Relaxed crystal structures

Ba3AlGeF5 (R-3m), relaxed in r2SCAN:
{"group": "R-3m", "cell": {"a": 4.339, "c": 77.642}, "sites": [["Ba", "6c", 0, 0, 0.0503], ["Ba", "6c", 0, 0, 0.4303], ["Ba", "6c", 0, 0, 0.8101], ["Ge", "6c", 0, 0, 0.6883], ["Al", "6c", 0, 0, 0.3454], ["F", "6c", 0, 0, 0.3957], ["F", "6c", 0, 0, 0.085], ["F", "6c", 0, 0, 0.7754], ["F", "6c", 0, 0, 0.465], ["F", "6c", 0, 0, 0.1552]]}

Ba3AlSnF5 (P63mc), relaxed in r2SCAN:
{"group": "P6_3mc", "cell": {"a": 4.48, "c": 26.001}, "sites": [["Ba", "2b", "1/3", "2/3", 0], ["Ba", "2b", "1/3", "2/3", 0.6356], ["Ba", "2a", 0, 0, 0.2711], ["Al", "2b", "1/3", "2/3", 0.3795], ["Sn", "2a", 0, 0, 0.4075], ["F", "2b", "1/3", "2/3", 0.5347], ["F", "2b", "1/3", "2/3", 0.1033], ["F", "2a", 0, 0, 0.1687], ["F", "2b", "1/3", "2/3", 0.7392], ["F", "2b", "1/3", "2/3", 0.3058]]}

Ba3AlSnF5 (R-3m), relaxed in r2SCAN:
{"group": "R-3m", "cell": {"a": 4.484, "c": 77.796}, "sites": [["Ba", "3a", 0, 0, 0], ["Ba", "6c", 0, 0, 0.7431], ["Ba", "6c", 0, 0, 0.1217], ["Ba", "3b", 0, 0, 0.5], ["Sn", "6c", 0, 0, 0.6977], ["Al", "6c", 0, 0, 0.3737], ["F", "6c", 0, 0, 0.3984], ["F", "6c", 0, 0, 0.0874], ["F", "6c", 0, 0, 0.7776], ["F", "6c", 0, 0, 0.4658], ["F", "6c", 0, 0, 0.1558]]}

Ba3AlSnF5 (R-3m), relaxed in r2SCAN:
{"group": "R-3m", "cell": {"a": 4.5, "c": 76.086}, "sites": [["Ba", "3a", 0, 0, 0], ["Ba", "6c", 0, 0, 0.0747], ["Ba", "6c", 0, 0, 0.7874], ["Ba", "3b", 0, 0, 0.5], ["Sn", "6c", 0, 0, 0.6986], ["Al", "6c", 0, 0, 0.3737], ["F", "6c", 0, 0, 0.3985], ["F", "6c", 0, 0, 0.753], ["F", "6c", 0, 0, 0.1094], ["F", "6c", 0, 0, 0.4651], ["F", "6c", 0, 0, 0.8224]]}

Ba3PbAlF5 (R-3m), relaxed in r2SCAN:
{"group": "R-3m", "cell": {"a": 4.528, "c": 76.057}, "sites": [["Ba", "3a", 0, 0, 0], ["Ba", "6c", 0, 0, 0.0751], ["Ba", "6c", 0, 0, 0.7877], ["Ba", "3b", 0, 0, 0.5], ["Pb", "6c", 0, 0, 0.6983], ["Al", "6c", 0, 0, 0.3744], ["F", "6c", 0, 0, 0.3991], ["F", "6c", 0, 0, 0.7532], ["F", "6c", 0, 0, 0.1098], ["F", "6c", 0, 0, 0.4651], ["F", "6c", 0, 0, 0.8226]]}

Ba3AlSnF5 (R3m), relaxed in LDA:
{"group": "R3m", "cell": {"a": 4.402, "c": 37.096}, "sites": [["Ba", "3a", 0, 0, 0], ["Ba", "3a", 0, 0, 0.4254], ["Ba", "3a", 0, 0, 0.8506], ["Al", "3a", 0, 0, 0.2521], ["Sn", "3a", 0, 0, 0.6027], ["F", "3a", 0, 0, 0.3552], ["F", "3a", 0, 0, 0.0694], ["F", "3a", 0, 0, 0.7806], ["F", "3a", 0, 0, 0.494], ["F", "3a", 0, 0, 0.2013]]}

Ba3AlSnF5 (R-3m), relaxed in LDA:
{"group": "R-3m", "cell": {"a": 4.404, "c": 74.151}, "sites": [["Ba", "6c", 0, 0, 0.3562], ["Ba", "6c", 0, 0, 0.0689], ["Ba", "6c", 0, 0, 0.1436], ["Sn", "6c", 0, 0, 0.7673], ["Al", "6c", 0, 0, 0.4426], ["F", "6c", 0, 0, 0.6788], ["F", "6c", 0, 0, 0.0339], ["F", "6c", 0, 0, 0.391], ["F", "6c", 0, 0, 0.4679], ["F", "6c", 0, 0, 0.822]]}

Ba3AlSnF5 (R3m), relaxed in r2SCAN:
{"group": "R3m", "cell": {"a": 4.445, "c": 38.397}, "sites": [["Ba", "3a", 0, 0, 0], ["Ba", "3a", 0, 0, 0.4214], ["Ba", "3a", 0, 0, 0.8487], ["Al", "3a", 0, 0, 0.2651], ["Sn", "3a", 0, 0, 0.5819], ["F", "3a", 0, 0, 0.3149], ["F", "3a", 0, 0, 0.6924], ["F", "3a", 0, 0, 0.069], ["F", "3a", 0, 0, 0.7807], ["F", "3a", 0, 0, 0.4886]]}

Ba3AlSnF5 (R3m), relaxed in r2SCAN:
{"group": "R3m", "cell": {"a": 4.495, "c": 38.175}, "sites": [["Ba", "3a", 0, 0, 0], ["Ba", "3a", 0, 0, 0.4255], ["Ba", "3a", 0, 0, 0.8509], ["Al", "3a", 0, 0, 0.2523], ["Sn", "3a", 0, 0, 0.6024], ["F", "3a", 0, 0, 0.3559], ["F", "3a", 0, 0, 0.0694], ["F", "3a", 0, 0, 0.7812], ["F", "3a", 0, 0, 0.494], ["F", "3a", 0, 0, 0.2028]]}
